Relaxed crystal structures

FeCoP (Pnma), relaxed in revTPSS:
{"group": "Pnma", "cell": {"a": 5.584, "b": 3.467, "c": 6.462}, "sites": [["Fe", "4c", 0.0312, 0.25, 0.166], ["Co", "4c", 0.1411, 0.25, 0.5647], ["P", "4c", 0.2545, 0.25, 0.8785]]}

Fe3Co2 (I4/mmm), relaxed in r2SCAN:
{"group": "I4/mmm", "cell": {"a": 2.834, "c": 14.322}, "sites": [["Co", "4e", 0, 0, 0.401], ["Fe", "2a", 0, 0, 0], ["Fe", "4e", 0, 0, 0.1976]]}
